Relaxed structures from a DFT study of In on Al's site at the threading edge (a-type) dislocation in AlN (P63mc)

They can include metastable forms and reference structures, such as a clean host or a free molecule. Learned potentials proposed many of the starting structures, and made any amorphous part.

The defect in the dipole's cell (Al339InN340), relaxed in r2SCAN:
680
Lattice="26.4386 0 -0.0002 1.6211 26.9622 -0.0001 0 0 9.9566" pbc="T T T"
Al 20.366 21.911 0.009
Al 23.945 21.879 0.001
Al 22.19 16.142 0.064
Al 23.462 19.047 0.082
Al 20.93 19.072 0.08
N 8.981 9.062 1.821
N 18.917 0.212 1.898
N 22.188 0.184 1.897
N 15.619 0.348 1.899
N 25.483 0.266 1.897
N 2.37 0.421 1.896
N 12.297 0.541 1.899
N 5.697 0.587 1.898
N 8.996 0.649 1.9
N 20.568 2.833 1.894
N 23.81 2.845 1.894
N 0.644 2.94 1.895
N 17.32 2.906 1.896
N 3.96 3.102 1.897
N 14.029 3.063 1.898
N 7.323 3.302 1.901
N 10.677 3.281 1.901
N 19.004 5.519 1.892
N 22.189 5.483 1.89
N 25.383 5.528 1.892
N 15.798 5.635 1.897
N 2.171 5.653 1.897
N 12.524 5.845 1.905
N 5.465 5.871 1.905
N 8.984 6.246 1.931
N 20.658 8.182 1.883
N 23.727 8.182 1.883
N 17.61 8.28 1.883
N 26.781 8.283 1.883
N 3.336 8.477 1.88
N 14.624 8.466 1.881
N 11.751 8.74 1.858
N 6.206 8.764 1.856
N 19.207 10.943 1.876
N 22.192 10.871 1.875
N 25.179 10.939 1.875
N 1.681 11.142 1.878
N 16.27 11.143 1.879
N 4.585 11.388 1.872
N 13.367 11.378 1.873
N 7.483 11.629 1.857
N 10.477 11.623 1.858
N 20.714 13.588 1.862
N 23.669 13.581 1.861
N 17.809 13.819 1.876
N 26.577 13.806 1.875
N 3.05 14.044 1.876
N 14.899 14.046 1.877
N 5.981 14.249 1.871
N 11.973 14.247 1.871
N 8.978 14.318 1.869
N 22.191 16.196 1.911
N 19.337 16.476 1.861
N 25.047 16.453 1.859
N 1.507 16.705 1.877
N 16.436 16.72 1.878
N 4.457 16.893 1.876
N 13.491 16.9 1.877
N 7.463 16.991 1.876
N 10.489 16.993 1.876
N 23.487 19.133 1.931
N 20.903 19.152 1.931
N 26.297 19.35 1.868
N 18.077 19.375 1.87
N 2.835 19.524 1.879
N 15.102 19.545 1.88
N 5.889 19.635 1.881
N 12.057 19.647 1.882
N 8.975 19.679 1.882
N 23.935 21.844 1.898
N 20.391 21.868 1.897
N 27.315 22.048 1.896
N 17.033 22.091 1.897
N 4.151 22.21 1.891
N 13.782 22.247 1.892
N 7.374 22.305 1.89
N 10.575 22.319 1.89
N 22.167 24.481 1.902
N 25.497 24.548 1.9
N 18.84 24.597 1.902
N 2.398 24.717 1.896
N 15.514 24.792 1.897
N 5.705 24.873 1.894
N 12.233 24.929 1.896
N 8.976 24.956 1.895
Al 22.196 20.676 2.4
Al 18.63 21.117 2.45
Al 25.713 21.083 2.448
Al 18.931 2.018 2.474
Al 22.189 1.988 2.474
Al 25.462 2.065 2.474
Al 2.331 2.216 2.475
Al 15.648 2.153 2.475
Al 12.324 2.35 2.475
Al 5.67 2.392 2.475
Al 8.997 2.466 2.475
Al 20.588 4.629 2.476
Al 23.794 4.64 2.477
Al 0.583 4.733 2.478
Al 17.377 4.703 2.477
Al 3.857 4.892 2.48
Al 14.125 4.858 2.479
Al 7.223 5.098 2.497
Al 10.784 5.074 2.502
Al 19.102 7.314 2.48
Al 22.192 7.277 2.479
Al 25.286 7.322 2.48
Al 1.913 7.444 2.482
Al 16.046 7.429 2.482
Al 4.904 7.636 2.484
Al 13.06 7.616 2.484
Al 7.719 7.941 2.492
Al 10.23 7.92 2.49
Al 20.68 9.97 2.479
Al 23.704 9.97 2.479
Al 17.68 10.074 2.48
Al 26.709 10.076 2.479
Al 3.217 10.276 2.478
Al 14.738 10.267 2.478
Al 6.115 10.538 2.474
Al 11.839 10.521 2.473
Al 8.979 10.762 2.472
Al 22.19 12.647 2.475
Al 19.204 12.724 2.476
Al 25.179 12.719 2.476
Al 1.665 12.938 2.476
Al 16.285 12.942 2.477
Al 4.577 13.176 2.475
Al 13.375 13.169 2.475
Al 7.496 13.38 2.477
Al 10.46 13.376 2.477
Al 20.683 15.345 2.48
Al 23.694 15.337 2.48
Al 17.815 15.613 2.475
Al 26.57 15.597 2.474
Al 3.038 15.838 2.476
Al 14.909 15.842 2.476
Al 5.984 16.024 2.477
Al 11.966 16.024 2.477
Al 8.977 16.089 2.477
Al 22.188 17.949 2.478
Al 24.971 18.228 2.484
Al 19.411 18.258 2.484
Al 1.403 18.501 2.472
Al 16.535 18.518 2.473
Al 4.392 18.679 2.475
Al 13.551 18.687 2.475
Al 7.442 18.773 2.475
Al 10.508 18.775 2.475
Al 2.57 21.296 2.466
Al 15.354 21.321 2.467
Al 5.789 21.418 2.47
Al 12.155 21.431 2.471
Al 8.977 21.464 2.472
Al 23.844 23.644 2.461
Al 20.484 23.666 2.461
Al 27.209 23.834 2.469
Al 17.132 23.882 2.469
Al 4.087 23.996 2.471
Al 13.842 24.039 2.472
Al 7.357 24.095 2.472
Al 10.596 24.111 2.472
Al 22.168 26.3 2.471
Al 18.866 26.406 2.471
Al 25.47 26.354 2.471
Al 2.359 26.51 2.473
Al 15.544 26.595 2.472
Al 5.683 26.669 2.472
Al 12.248 26.732 2.473
Al 8.977 26.757 2.473
N 7.689 7.847 4.344
N 10.262 7.832 4.344
N 8.978 10.732 4.33
N 20.665 15.311 4.342
N 23.711 15.303 4.341
N 18.93 2.039 4.385
N 22.19 2.01 4.384
N 25.464 2.09 4.384
N 2.333 2.245 4.385
N 15.645 2.177 4.387
N 5.674 2.42 4.39
N 12.317 2.376 4.391
N 8.996 2.49 4.391
N 20.59 4.643 4.38
N 17.38 4.717 4.382
N 23.794 4.656 4.379
N 0.58 4.75 4.381
N 3.852 4.913 4.386
N 14.128 4.876 4.387
N 7.235 5.128 4.394
N 10.764 5.108 4.394
N 19.106 7.311 4.372
N 22.192 7.278 4.372
N 25.282 7.321 4.371
N 1.899 7.435 4.369
N 16.059 7.418 4.37
N 4.872 7.61 4.363
N 13.09 7.589 4.365
N 20.676 9.96 4.366
N 23.707 9.96 4.366
N 17.672 10.056 4.366
N 26.716 10.059 4.366
N 14.732 10.245 4.367
N 3.223 10.255 4.366
N 6.119 10.509 4.355
N 11.835 10.492 4.356
N 22.189 12.631 4.36
N 19.187 12.7 4.359
N 25.196 12.696 4.359
N 1.681 12.915 4.366
N 16.269 12.918 4.367
N 13.361 13.147 4.364
N 4.59 13.155 4.363
N 7.503 13.36 4.353
N 10.451 13.356 4.353
N 17.801 15.587 4.365
N 26.584 15.572 4.364
N 3.049 15.819 4.366
N 14.898 15.822 4.367
N 5.992 16.011 4.364
N 11.959 16.009 4.364
N 8.976 16.078 4.362
N 22.187 17.886 4.354
N 19.408 18.217 4.357
N 24.974 18.187 4.354
N 1.398 18.485 4.365
N 16.54 18.501 4.366
N 4.39 18.673 4.371
N 13.553 18.679 4.371
N 7.442 18.771 4.371
N 10.508 18.772 4.371
N 22.191 20.736 4.409
N 18.64 21.122 4.394
N 25.699 21.09 4.395
N 2.559 21.308 4.385
N 15.364 21.329 4.386
N 5.785 21.43 4.38
N 12.16 21.44 4.38
N 8.977 21.474 4.379
N 20.482 23.697 4.386
N 23.843 23.673 4.386
N 17.13 23.906 4.387
N 27.208 23.862 4.385
N 4.087 24.022 4.384
N 7.358 24.116 4.383
N 10.597 24.129 4.383
N 13.841 24.059 4.384
N 22.167 26.324 4.388
N 18.862 26.433 4.388
N 25.472 26.382 4.386
N 2.362 26.542 4.385
N 15.539 26.622 4.388
N 5.687 26.698 4.386
N 8.979 26.781 4.386
N 12.245 26.755 4.387
Al 5.451 5.879 4.939
Al 12.535 5.851 4.94
Al 8.979 6.302 4.862
Al 8.98 9.002 4.942
Al 22.19 16.145 4.915
Al 23.459 19.05 4.947
Al 20.933 19.074 4.946
Al 18.914 0.237 4.962
Al 22.19 0.21 4.962
Al 25.487 0.295 4.962
Al 15.614 0.376 4.961
Al 2.372 0.452 4.962
Al 5.699 0.612 4.96
Al 12.293 0.565 4.96
Al 8.995 0.67 4.96
Al 17.319 2.927 4.961
Al 20.568 2.852 4.962
Al 23.812 2.866 4.962
Al 0.644 2.965 4.961
Al 3.96 3.129 4.959
Al 14.028 3.086 4.959
Al 7.323 3.327 4.953
Al 10.675 3.308 4.953
Al 19.008 5.528 4.961
Al 22.19 5.494 4.962
Al 25.38 5.54 4.961
Al 15.808 5.643 4.957
Al 2.161 5.664 4.956
Al 20.658 8.178 4.965
Al 23.726 8.18 4.965
Al 17.612 8.27 4.965
Al 26.779 8.275 4.965
Al 14.629 8.448 4.965
Al 3.33 8.461 4.965
Al 6.21 8.727 4.956
Al 11.747 8.705 4.956
Al 19.197 10.925 4.967
Al 22.191 10.858 4.967
Al 25.188 10.923 4.967
Al 1.692 11.121 4.965
Al 16.259 11.121 4.965
Al 4.598 11.365 4.963
Al 13.355 11.354 4.963
Al 7.494 11.6 4.961
Al 10.465 11.594 4.961
Al 20.702 13.561 4.971
Al 23.68 13.555 4.971
Al 17.794 13.793 4.964
Al 26.592 13.782 4.964
Al 3.065 14.023 4.964
Al 14.883 14.024 4.964
Al 5.994 14.229 4.965
Al 11.959 14.227 4.965
Al 8.978 14.302 4.963
Al 19.333 16.44 4.971
Al 25.051 16.417 4.972
Al 1.514 16.686 4.964
Al 16.43 16.699 4.964
Al 4.463 16.879 4.968
Al 13.484 16.884 4.968
Al 7.465 16.982 4.967
Al 10.486 16.983 4.967
Al 26.271 19.326 4.976
Al 18.102 19.351 4.976
Al 2.821 19.516 4.97
Al 15.115 19.534 4.97
Al 5.885 19.635 4.968
Al 12.061 19.645 4.968
Al 8.975 19.68 4.967
Al 20.369 21.91 5
Al 23.944 21.88 4.991
Al 17.036 22.111 4.968
Al 27.311 22.071 4.968
Al 4.148 22.228 4.966
Al 7.373 22.319 4.965
Al 10.577 22.332 4.965
Al 13.785 22.261 4.966
Al 22.167 24.507 4.963
Al 18.834 24.625 4.964
Al 25.499 24.577 4.964
Al 2.399 24.747 4.964
Al 15.511 24.816 4.963
Al 5.707 24.898 4.963
Al 12.231 24.948 4.963
Al 8.977 24.976 4.963
N 22.191 15.969 6.742
N 11.75 8.74 6.836
N 6.206 8.764 6.834
N 8.981 9.062 6.8
N 4.586 11.389 6.85
N 7.484 11.629 6.836
N 10.477 11.623 6.836
N 20.697 13.541 6.845
N 23.685 13.535 6.844
N 5.981 14.249 6.849
N 11.972 14.247 6.85
N 8.978 14.318 6.847
N 20.836 19.287 6.787
N 23.554 19.266 6.786
N 18.915 0.216 6.876
N 22.19 0.188 6.875
N 25.485 0.269 6.875
N 2.37 0.422 6.875
N 15.617 0.352 6.877
N 12.296 0.542 6.877
N 5.697 0.587 6.876
N 8.996 0.649 6.878
N 20.568 2.833 6.872
N 23.811 2.845 6.872
N 0.645 2.94 6.874
N 17.319 2.907 6.874
N 3.961 3.102 6.876
N 14.028 3.063 6.877
N 7.323 3.302 6.879
N 10.677 3.281 6.879
N 19.003 5.518 6.87
N 22.19 5.481 6.869
N 25.384 5.526 6.87
N 15.797 5.634 6.875
N 2.172 5.652 6.875
N 12.523 5.845 6.884
N 5.466 5.871 6.884
N 8.984 6.246 6.91
N 20.657 8.176 6.861
N 23.728 8.177 6.861
N 17.608 8.275 6.861
N 26.784 8.278 6.861
N 3.336 8.477 6.858
N 14.623 8.466 6.859
N 19.2 10.928 6.853
N 22.192 10.856 6.851
N 25.185 10.924 6.853
N 1.682 11.142 6.857
N 16.27 11.143 6.858
N 13.367 11.379 6.851
N 17.811 13.82 6.856
N 26.576 13.808 6.855
N 3.051 14.045 6.854
N 14.898 14.047 6.854
N 19.357 16.484 6.86
N 25.027 16.461 6.858
N 1.506 16.706 6.853
N 16.438 16.721 6.854
N 4.457 16.893 6.855
N 13.491 16.9 6.856
N 7.463 16.991 6.854
N 10.489 16.993 6.855
N 18.049 19.387 6.854
N 26.325 19.36 6.852
N 2.841 19.525 6.858
N 15.096 19.545 6.859
N 5.891 19.636 6.859
N 12.055 19.647 6.86
N 8.975 19.679 6.86
N 20.387 21.91 6.885
N 23.935 21.887 6.885
N 17.032 22.097 6.875
N 27.315 22.054 6.874
N 4.151 22.211 6.87
N 13.781 22.248 6.871
N 7.374 22.305 6.868
N 10.575 22.319 6.868
N 22.167 24.496 6.879
N 18.836 24.608 6.879
N 25.499 24.558 6.879
N 2.399 24.719 6.874
N 15.513 24.795 6.876
N 5.705 24.874 6.873
N 12.232 24.929 6.874
N 8.976 24.956 6.873
Al 22.197 20.707 7.338
Al 19.414 18.303 7.433
Al 24.966 18.272 7.432
Al 18.634 21.126 7.423
Al 25.707 21.091 7.421
Al 2.568 21.297 7.443
Al 15.355 21.322 7.444
Al 5.789 21.418 7.449
Al 12.155 21.432 7.449
Al 20.482 23.692 7.444
Al 23.845 23.67 7.444
Al 27.209 23.838 7.447
Al 17.131 23.887 7.447
Al 4.087 23.997 7.449
Al 13.842 24.039 7.45
Al 22.168 26.309 7.449
Al 18.863 26.413 7.45
Al 25.473 26.361 7.45
Al 18.93 2.021 7.452
Al 22.19 1.991 7.452
Al 25.464 2.066 7.453
Al 2.332 2.216 7.454
Al 15.647 2.155 7.453
Al 5.67 2.392 7.453
Al 12.323 2.35 7.454
Al 8.997 2.466 7.453
Al 20.588 4.63 7.455
Al 23.795 4.64 7.455
Al 0.584 4.732 7.456
Al 17.376 4.704 7.456
Al 3.858 4.892 7.458
Al 14.124 4.858 7.458
Al 7.223 5.098 7.475
Al 10.784 5.074 7.48
Al 19.101 7.311 7.458
Al 22.192 7.274 7.457
Al 25.287 7.319 7.458
Al 1.915 7.442 7.461
Al 16.044 7.427 7.461
Al 4.904 7.636 7.462
Al 13.059 7.616 7.463
Al 7.719 7.941 7.471
Al 10.229 7.92 7.468
Al 20.677 9.963 7.457
Al 23.706 9.963 7.457
Al 17.675 10.067 7.459
Al 26.714 10.069 7.459
Al 3.218 10.276 7.456
Al 14.737 10.268 7.456
Al 6.115 10.539 7.452
Al 11.839 10.521 7.452
Al 8.979 10.762 7.45
Al 22.19 12.627 7.453
Al 19.189 12.703 7.458
Al 25.194 12.698 7.458
Al 1.667 12.94 7.454
Al 16.283 12.944 7.454
Al 4.577 13.176 7.453
Al 13.374 13.17 7.453
Al 7.496 13.38 7.455
Al 10.459 13.376 7.455
Al 20.676 15.291 7.454
Al 23.702 15.283 7.454
Al 17.818 15.62 7.453
Al 26.566 15.604 7.452
Al 3.037 15.837 7.453
Al 14.91 15.842 7.453
Al 5.984 16.024 7.455
Al 11.967 16.023 7.455
Al 8.977 16.089 7.455
In 22.185 17.857 7.476
Al 1.412 18.499 7.454
Al 16.526 18.517 7.455
Al 4.396 18.679 7.453
Al 13.548 18.687 7.454
Al 7.443 18.773 7.453
Al 10.507 18.775 7.453
Al 8.977 21.464 7.45
Al 7.357 24.095 7.45
Al 10.596 24.111 7.451
Al 2.36 26.512 7.451
Al 15.543 26.596 7.45
Al 5.684 26.669 7.451
Al 12.247 26.732 7.451
Al 8.977 26.757 7.451
N 25.282 7.322 9.35
N 1.899 7.436 9.348
N 16.06 7.418 9.349
N 4.872 7.61 9.342
N 13.09 7.59 9.343
N 7.689 7.847 9.322
N 10.262 7.832 9.322
N 20.676 9.96 9.345
N 23.707 9.961 9.345
N 17.673 10.057 9.346
N 26.716 10.061 9.345
N 14.732 10.246 9.345
N 3.223 10.256 9.344
N 6.119 10.509 9.333
N 11.835 10.492 9.334
N 8.978 10.732 9.308
N 22.189 12.629 9.337
N 19.187 12.703 9.342
N 25.195 12.699 9.341
N 1.679 12.918 9.344
N 16.271 12.921 9.344
N 13.361 13.147 9.342
N 4.59 13.155 9.341
N 7.503 13.361 9.331
N 10.451 13.356 9.332
N 20.696 15.325 9.332
N 23.68 15.317 9.332
N 17.81 15.593 9.339
N 26.575 15.578 9.338
N 3.045 15.819 9.344
N 14.902 15.822 9.345
N 5.991 16.011 9.342
N 11.96 16.009 9.342
N 8.976 16.078 9.341
N 19.44 18.249 9.318
N 24.941 18.217 9.316
N 1.392 18.482 9.347
N 16.545 18.499 9.348
N 4.388 18.673 9.35
N 7.442 18.771 9.349
N 10.509 18.772 9.349
N 18.929 2.04 9.364
N 22.19 2.011 9.363
N 25.465 2.091 9.362
N 2.334 2.245 9.364
N 15.644 2.178 9.365
N 5.674 2.42 9.369
N 12.317 2.376 9.369
N 8.996 2.49 9.369
N 20.59 4.643 9.358
N 17.38 4.717 9.36
N 23.794 4.656 9.358
N 0.58 4.751 9.36
N 3.852 4.913 9.365
N 14.128 4.876 9.365
N 7.235 5.128 9.372
N 10.764 5.109 9.372
N 19.106 7.312 9.35
N 22.192 7.278 9.35
N 13.555 18.678 9.35
N 22.193 20.708 9.407
N 18.637 21.129 9.369
N 25.701 21.097 9.369
N 2.558 21.307 9.363
N 15.364 21.329 9.363
N 5.785 21.43 9.359
N 12.16 21.44 9.359
N 8.977 21.474 9.357
N 20.483 23.703 9.37
N 23.842 23.678 9.37
N 17.13 23.908 9.366
N 27.208 23.863 9.364
N 4.087 24.022 9.362
N 7.358 24.116 9.361
N 10.597 24.129 9.361
N 13.841 24.059 9.363
N 22.168 26.326 9.368
N 18.862 26.434 9.367
N 25.472 26.383 9.366
N 2.362 26.542 9.364
N 15.539 26.622 9.366
N 5.687 26.698 9.364
N 8.979 26.781 9.365
N 12.245 26.755 9.365
N 22.186 17.876 9.552
Al 8.979 6.302 9.84
Al 18.914 0.238 9.941
Al 22.19 0.21 9.941
Al 25.487 0.296 9.94
Al 15.613 0.376 9.94
Al 2.372 0.452 9.94
Al 5.699 0.612 9.939
Al 12.292 0.565 9.939
Al 8.995 0.67 9.938
Al 17.319 2.927 9.94
Al 20.568 2.853 9.941
Al 23.812 2.867 9.94
Al 0.645 2.965 9.939
Al 3.96 3.129 9.937
Al 14.028 3.086 9.937
Al 7.323 3.327 9.931
Al 10.675 3.308 9.931
Al 19.008 5.528 9.94
Al 22.19 5.494 9.94
Al 25.38 5.54 9.939
Al 15.808 5.644 9.936
Al 2.161 5.664 9.935
Al 5.45 5.879 9.917
Al 12.535 5.851 9.918
Al 20.658 8.179 9.944
Al 23.726 8.18 9.944
Al 17.612 8.271 9.945
Al 26.779 8.276 9.944
Al 14.629 8.449 9.943
Al 3.33 8.462 9.943
Al 6.21 8.727 9.934
Al 11.747 8.705 9.934
Al 8.98 9.002 9.92
Al 19.198 10.927 9.947
Al 22.191 10.859 9.946
Al 25.187 10.925 9.947
Al 1.692 11.123 9.943
Al 16.26 11.123 9.943
Al 4.598 11.365 9.942
Al 13.355 11.354 9.942
Al 7.494 11.6 9.94
Al 10.465 11.594 9.94
Al 20.705 13.565 9.945
Al 23.677 13.559 9.945
Al 17.795 13.798 9.943
Al 26.591 13.786 9.943
Al 3.065 14.023 9.943
Al 14.883 14.024 9.944
Al 5.994 14.229 9.943
Al 11.959 14.226 9.943
Al 8.978 14.302 9.942
Al 25.042 16.433 9.933
Al 19.342 16.456 9.932
Al 1.51 16.684 9.946
Al 16.433 16.698 9.946
Al 4.462 16.879 9.946
Al 13.485 16.883 9.946
Al 7.465 16.982 9.945
Al 10.487 16.983 9.945
Al 26.264 19.33 9.943
Al 18.108 19.355 9.944
Al 2.818 19.516 9.948
Al 15.118 19.534 9.949
Al 5.883 19.635 9.947
Al 12.063 19.644 9.947
Al 8.975 19.679 9.946
Al 17.035 22.112 9.945
Al 27.31 22.072 9.945
Al 4.147 22.228 9.943
Al 7.373 22.319 9.943
Al 10.577 22.331 9.943
Al 13.785 22.26 9.943
Al 22.167 24.51 9.945
Al 18.833 24.626 9.944
Al 25.5 24.578 9.943
Al 2.399 24.747 9.942
Al 15.511 24.817 9.942
Al 5.707 24.898 9.942
Al 12.231 24.948 9.941
Al 8.977 24.976 9.941
